Relaxed structures from a DFT study of HNMe2 adsorbed on bare Ni(111)

They can include metastable forms and reference structures, such as a clean host or a free molecule. Learned potentials proposed many of the starting structures, and made any amorphous part.

A slab (C2H7NNi64, net moment 50 μB), relaxed in r2SCAN+rVV10 with the first 32 atoms held:
74
Lattice="9.8011 0 0 -4.9006 8.488 0 0 0 27" pbc="T T F"
Ni 0 1.415 5
Ni 2.45 1.415 5
Ni 4.901 1.415 5
Ni 7.351 1.415 5
Ni -1.225 3.537 5
Ni 1.225 3.537 5
Ni 3.675 3.537 5
Ni 6.126 3.537 5
Ni -2.45 5.659 5
Ni 0 5.659 5
Ni 2.45 5.659 5
Ni 4.901 5.659 5
Ni -3.675 7.781 5
Ni -1.225 7.781 5
Ni 1.225 7.781 5
Ni 3.675 7.781 5
Ni 1.225 0.707 7.001
Ni 3.675 0.707 7.001
Ni 6.126 0.707 7.001
Ni 8.576 0.707 7.001
Ni 0 2.829 7.001
Ni 2.45 2.829 7.001
Ni 4.901 2.829 7.001
Ni 7.351 2.829 7.001
Ni -1.225 4.951 7.001
Ni 1.225 4.951 7.001
Ni 3.675 4.951 7.001
Ni 6.126 4.951 7.001
Ni -2.45 7.073 7.001
Ni 0 7.073 7.001
Ni 2.45 7.073 7.001
Ni 4.901 7.073 7.001
Ni -1.21 2.116 8.987
Ni 1.235 2.116 8.986
Ni 3.688 2.115 8.991
Ni 6.139 2.114 8.99
Ni -2.436 4.237 8.987
Ni 2.46 4.239 8.987
Ni 4.914 4.237 8.99
Ni 0.013 4.252 9.02
Ni -3.66 6.359 8.988
Ni -1.199 6.35 9.019
Ni 1.226 6.35 9.019
Ni 3.686 6.361 8.984
Ni -4.889 8.48 8.987
Ni -2.437 8.477 8.986
Ni 0.014 8.477 8.986
Ni 2.464 8.478 8.984
Ni 0.02 1.4 10.97
Ni 2.471 1.402 10.975
Ni 4.921 1.406 10.977
Ni 7.371 1.402 10.977
Ni -1.22 3.509 10.961
Ni 1.259 3.509 10.959
Ni 3.7 3.523 10.977
Ni 6.142 3.523 10.978
Ni -2.451 5.641 10.962
Ni 2.494 5.646 10.956
Ni 4.92 5.647 10.976
Ni -3.658 7.77 10.97
Ni -1.211 7.788 10.959
Ni 1.256 7.789 10.956
Ni 3.696 7.769 10.974
Ni 0.019 5.646 11.168
N 0.118 5.703 13.223
H 0.982 6.23 13.341
H 1.169 3.889 13.449
H -1.014 7.465 13.462
H -0.585 3.779 13.687
H -1.914 5.955 13.687
C 0.297 4.394 13.875
C -0.964 6.456 13.88
H 0.436 4.51 14.956
H -0.799 6.517 14.962

A slab (C2H7NNi64, net moment 50 μB), relaxed in r2SCAN+rVV10 with the first 32 atoms held:
74
Lattice="9.8011 0 0 -4.9006 8.488 0 0 0 27" pbc="T T F"
Ni 0 1.415 5
Ni 2.45 1.415 5
Ni 4.901 1.415 5
Ni 7.351 1.415 5
Ni -1.225 3.537 5
Ni 1.225 3.537 5
Ni 3.675 3.537 5
Ni 6.126 3.537 5
Ni -2.45 5.659 5
Ni 0 5.659 5
Ni 2.45 5.659 5
Ni 4.901 5.659 5
Ni -3.675 7.781 5
Ni -1.225 7.781 5
Ni 1.225 7.781 5
Ni 3.675 7.781 5
Ni 1.225 0.707 7.001
Ni 3.675 0.707 7.001
Ni 6.126 0.707 7.001
Ni 8.576 0.707 7.001
Ni 0 2.829 7.001
Ni 2.45 2.829 7.001
Ni 4.901 2.829 7.001
Ni 7.351 2.829 7.001
Ni -1.225 4.951 7.001
Ni 1.225 4.951 7.001
Ni 3.675 4.951 7.001
Ni 6.126 4.951 7.001
Ni -2.45 7.073 7.001
Ni 0 7.073 7.001
Ni 2.45 7.073 7.001
Ni 4.901 7.073 7.001
Ni -1.21 2.116 8.987
Ni 1.235 2.116 8.986
Ni 3.688 2.115 8.991
Ni 6.139 2.115 8.99
Ni -2.436 4.237 8.987
Ni 2.46 4.239 8.987
Ni 4.913 4.237 8.99
Ni 0.013 4.252 9.02
Ni -3.66 6.359 8.988
Ni -1.2 6.35 9.019
Ni 1.225 6.35 9.019
Ni 3.686 6.361 8.984
Ni -4.889 8.48 8.987
Ni -2.437 8.477 8.986
Ni 0.014 8.477 8.986
Ni 2.463 8.478 8.984
Ni 0.02 1.4 10.97
Ni 2.47 1.403 10.975
Ni 4.921 1.407 10.976
Ni 7.371 1.402 10.977
Ni -1.221 3.509 10.961
Ni 1.258 3.509 10.959
Ni 3.699 3.523 10.977
Ni 6.142 3.523 10.978
Ni -2.451 5.641 10.962
Ni 2.493 5.646 10.956
Ni 4.92 5.647 10.977
Ni -3.658 7.77 10.97
Ni -1.211 7.788 10.959
Ni 1.256 7.789 10.956
Ni 3.696 7.769 10.974
Ni 0.018 5.647 11.168
N 0.114 5.701 13.223
H 0.998 6.195 13.343
H 1.095 3.848 13.455
H -0.951 7.505 13.457
H -0.662 3.804 13.683
H -1.908 6.03 13.687
C 0.241 4.386 13.875
C -0.939 6.496 13.877
H 0.377 4.496 14.958
H -0.771 6.554 14.959

A slab (C2H7NNi64, net moment 50 μB), relaxed in r2SCAN+rVV10 with the first 32 atoms held:
74
Lattice="9.8011 0 0 -4.9006 8.488 0 0 0 27" pbc="T T F"
Ni 0 1.415 5
Ni 2.45 1.415 5
Ni 4.901 1.415 5
Ni 7.351 1.415 5
Ni -1.225 3.537 5
Ni 1.225 3.537 5
Ni 3.675 3.537 5
Ni 6.126 3.537 5
Ni -2.45 5.659 5
Ni 0 5.659 5
Ni 2.45 5.659 5
Ni 4.901 5.659 5
Ni -3.675 7.781 5
Ni -1.225 7.781 5
Ni 1.225 7.781 5
Ni 3.675 7.781 5
Ni 1.225 0.707 7.001
Ni 3.675 0.707 7.001
Ni 6.126 0.707 7.001
Ni 8.576 0.707 7.001
Ni 0 2.829 7.001
Ni 2.45 2.829 7.001
Ni 4.901 2.829 7.001
Ni 7.351 2.829 7.001
Ni -1.225 4.951 7.001
Ni 1.225 4.951 7.001
Ni 3.675 4.951 7.001
Ni 6.126 4.951 7.001
Ni -2.45 7.073 7.001
Ni 0 7.073 7.001
Ni 2.45 7.073 7.001
Ni 4.901 7.073 7.001
Ni -1.215 2.117 8.986
Ni 1.238 2.115 8.992
Ni 3.689 2.115 8.989
Ni 6.141 2.117 8.987
Ni 0.01 4.239 8.986
Ni 2.463 4.237 8.991
Ni 4.915 4.237 8.987
Ni -2.437 4.252 9.02
Ni -3.65 6.35 9.019
Ni -1.225 6.35 9.019
Ni 1.236 6.361 8.984
Ni 3.69 6.359 8.987
Ni -4.887 8.478 8.987
Ni -2.436 8.478 8.986
Ni 0.013 8.478 8.983
Ni 2.462 8.48 8.987
Ni 0.02 1.404 10.975
Ni 2.47 1.408 10.976
Ni 4.92 1.402 10.976
Ni 7.37 1.4 10.969
Ni -1.192 3.51 10.959
Ni 1.249 3.523 10.978
Ni 3.691 3.523 10.978
Ni 6.13 3.51 10.961
Ni 0.042 5.646 10.957
Ni 2.469 5.647 10.977
Ni 4.899 5.642 10.962
Ni -3.662 7.789 10.96
Ni -1.194 7.789 10.955
Ni 1.246 7.77 10.974
Ni 3.693 7.77 10.97
Ni -2.433 5.647 11.168
N -2.336 5.699 13.223
H -1.417 6.124 13.344
H -3.263 7.58 13.443
H -1.498 3.781 13.469
H 6.545 3.867 13.679
H 5.475 6.182 13.69
C -2.313 4.381 13.88
C -3.325 6.577 13.873
H -2.181 4.484 14.963
H -3.15 6.633 14.954

A slab (C2H7NNi64, net moment 50.2 μB), relaxed in r2SCAN+rVV10 with the first 32 atoms held:
74
Lattice="9.8011 0 0 -4.9006 8.488 0 0 0 27" pbc="T T F"
Ni 0 1.415 5
Ni 2.45 1.415 5
Ni 4.901 1.415 5
Ni 7.351 1.415 5
Ni -1.225 3.537 5
Ni 1.225 3.537 5
Ni 3.675 3.537 5
Ni 6.126 3.537 5
Ni -2.45 5.659 5
Ni 0 5.659 5
Ni 2.45 5.659 5
Ni 4.901 5.659 5
Ni -3.675 7.781 5
Ni -1.225 7.781 5
Ni 1.225 7.781 5
Ni 3.675 7.781 5
Ni 1.225 0.707 7.001
Ni 3.675 0.707 7.001
Ni 6.126 0.707 7.001
Ni 8.576 0.707 7.001
Ni 0 2.829 7.001
Ni 2.45 2.829 7.001
Ni 4.901 2.829 7.001
Ni 7.351 2.829 7.001
Ni -1.225 4.951 7.001
Ni 1.225 4.951 7.001
Ni 3.675 4.951 7.001
Ni 6.126 4.951 7.001
Ni -2.45 7.073 7.001
Ni 0 7.073 7.001
Ni 2.45 7.073 7.001
Ni 4.901 7.073 7.001
Ni -1.213 2.113 8.988
Ni 1.237 2.115 8.991
Ni 3.687 2.114 8.991
Ni 6.139 2.114 8.987
Ni -2.437 4.239 8.997
Ni 0.012 4.235 8.986
Ni 2.462 4.237 8.992
Ni 4.913 4.237 8.991
Ni -3.66 6.357 8.997
Ni -1.213 6.359 9.005
Ni 1.238 6.36 8.986
Ni 3.687 6.359 8.991
Ni -4.887 8.48 8.992
Ni -2.436 8.479 8.997
Ni 0.01 8.478 8.996
Ni 2.463 8.481 8.988
Ni 0.019 1.404 10.978
Ni 2.467 1.411 10.975
Ni 4.923 1.41 10.971
Ni 7.371 1.403 10.975
Ni -1.2 3.518 10.967
Ni 1.245 3.526 10.979
Ni 3.693 3.526 10.979
Ni 6.141 3.519 10.971
Ni -2.438 5.642 11.007
Ni 0.032 5.64 10.96
Ni 2.47 5.646 10.979
Ni 4.911 5.646 10.975
Ni -3.664 7.774 10.974
Ni -1.205 7.778 11.007
Ni 1.254 7.768 10.967
Ni 3.694 7.769 10.978
H -2.457 5.647 13.027
H -1.218 7.793 13.028
H 0.012 5.651 13.609
C -1.97 5.41 14.022
C -0.77 7.488 14.024
H -1.859 4.328 14.075
H 0.223 7.933 14.078
N -0.711 6.069 14.189
H -2.683 5.748 14.778
H -1.419 7.937 14.779

A slab (C2H7NNi64, net moment 39.5 μB), relaxed in rev-vdW-DF2 with the first 32 atoms held:
74
Lattice="9.8913 0 0 -4.9457 8.5661 0 0 0 27.2484" pbc="T T F"
Ni 0 1.428 5.046
Ni 2.472 1.428 5.046
Ni 4.946 1.428 5.046
Ni 7.419 1.428 5.046
Ni -1.236 3.57 5.046
Ni 1.236 3.57 5.046
Ni 3.709 3.57 5.046
Ni 6.182 3.57 5.046
Ni -2.473 5.711 5.046
Ni 0 5.711 5.046
Ni 2.473 5.711 5.046
Ni 4.946 5.711 5.046
Ni -3.709 7.853 5.046
Ni -1.236 7.853 5.046
Ni 1.236 7.853 5.046
Ni 3.709 7.853 5.046
Ni 1.236 0.714 7.065
Ni 3.709 0.714 7.065
Ni 6.182 0.714 7.065
Ni 8.655 0.714 7.065
Ni 0 2.855 7.065
Ni 2.472 2.855 7.065
Ni 4.946 2.855 7.065
Ni 7.419 2.855 7.065
Ni -1.236 4.997 7.065
Ni 1.236 4.997 7.065
Ni 3.709 4.997 7.065
Ni 6.182 4.997 7.065
Ni -2.473 7.138 7.065
Ni 0 7.138 7.065
Ni 2.473 7.138 7.065
Ni 4.946 7.138 7.065
Ni -1.23 2.14 9.074
Ni 1.238 2.14 9.072
Ni 3.713 2.139 9.078
Ni 6.188 2.138 9.078
Ni -2.469 4.28 9.071
Ni 0.004 4.299 9.108
Ni 2.477 4.281 9.07
Ni 4.95 4.281 9.078
Ni -3.702 6.423 9.073
Ni -1.216 6.411 9.109
Ni 1.226 6.413 9.106
Ni 3.712 6.424 9.072
Ni -4.942 8.563 9.075
Ni -2.469 8.56 9.072
Ni 0.004 8.563 9.07
Ni 2.478 8.561 9.072
Ni 0.003 1.423 11.071
Ni 2.475 1.425 11.074
Ni 4.949 1.429 11.076
Ni 7.423 1.424 11.078
Ni -1.248 3.554 11.059
Ni 1.254 3.552 11.053
Ni 3.716 3.565 11.077
Ni 6.181 3.564 11.077
Ni -2.49 5.702 11.059
Ni 2.497 5.706 11.055
Ni 4.948 5.71 11.076
Ni -3.708 7.851 11.071
Ni -1.239 7.869 11.053
Ni 1.248 7.868 11.054
Ni 3.714 7.85 11.076
Ni -0.001 5.706 11.284
N 0.119 5.774 13.327
H 1.002 6.295 13.418
H 1.157 3.941 13.564
H -0.981 7.571 13.563
H -0.606 3.857 13.841
H -1.911 6.07 13.835
C 0.295 4.467 14
C -0.94 6.56 13.998
H 0.457 4.608 15.084
H -0.743 6.632 15.082

A slab (C2H7NNi64, net moment 39.6 μB), relaxed in vdW-DF2 with the first 32 atoms held:
74
Lattice="10.2343 0 0 -5.1172 8.8632 0 0 0 28.1934" pbc="T T F"
Ni 0 1.478 5.221
Ni 2.558 1.478 5.221
Ni 5.118 1.478 5.221
Ni 7.676 1.478 5.221
Ni -1.279 3.693 5.221
Ni 1.279 3.693 5.221
Ni 3.837 3.693 5.221
Ni 6.397 3.693 5.221
Ni -2.558 5.909 5.221
Ni 0 5.909 5.221
Ni 2.558 5.909 5.221
Ni 5.118 5.909 5.221
Ni -3.837 8.125 5.221
Ni -1.279 8.125 5.221
Ni 1.279 8.125 5.221
Ni 3.837 8.125 5.221
Ni 1.279 0.738 7.31
Ni 3.837 0.738 7.31
Ni 6.397 0.738 7.31
Ni 8.955 0.738 7.31
Ni 0 2.954 7.31
Ni 2.558 2.954 7.31
Ni 5.118 2.954 7.31
Ni 7.676 2.954 7.31
Ni -1.279 5.17 7.31
Ni 1.279 5.17 7.31
Ni 3.837 5.17 7.31
Ni 6.397 5.17 7.31
Ni -2.558 7.386 7.31
Ni 0 7.386 7.31
Ni 2.558 7.386 7.31
Ni 5.118 7.386 7.31
Ni 10.234 -0.001 9.388
Ni -1.276 2.218 9.387
Ni 1.276 2.217 9.383
Ni 3.837 2.215 9.391
Ni 6.398 2.215 9.392
Ni -2.557 4.431 9.384
Ni 2.558 4.433 9.382
Ni 5.117 4.433 9.391
Ni -0.001 4.455 9.433
Ni -3.834 6.649 9.385
Ni -1.26 6.635 9.434
Ni 1.261 6.637 9.43
Ni 3.836 6.649 9.384
Ni -2.559 8.859 9.383
Ni 0.001 8.861 9.382
Ni 2.56 8.86 9.385
Ni -1.298 3.679 11.444
Ni 1.294 3.676 11.431
Ni -2.586 5.903 11.44
Ni 2.58 5.908 11.438
Ni -1.29 8.15 11.433
Ni 1.285 8.147 11.439
Ni -0.003 1.477 11.455
Ni 2.555 1.478 11.458
Ni 5.114 1.483 11.46
Ni 7.674 1.478 11.463
Ni 3.84 3.692 11.459
Ni 6.389 3.691 11.461
Ni 5.113 5.911 11.461
Ni -3.843 8.127 11.454
Ni 3.836 8.127 11.459
Ni -0.008 5.907 11.739
N 0.111 5.993 13.886
H 0.924 6.604 13.98
H 1.339 4.275 14.131
H -1.185 7.66 14.139
H -0.388 4.005 14.428
H -1.943 6.081 14.407
C 0.438 4.701 14.572
C -1.04 6.67 14.569
H 0.596 4.862 15.644
H -0.853 6.759 15.644
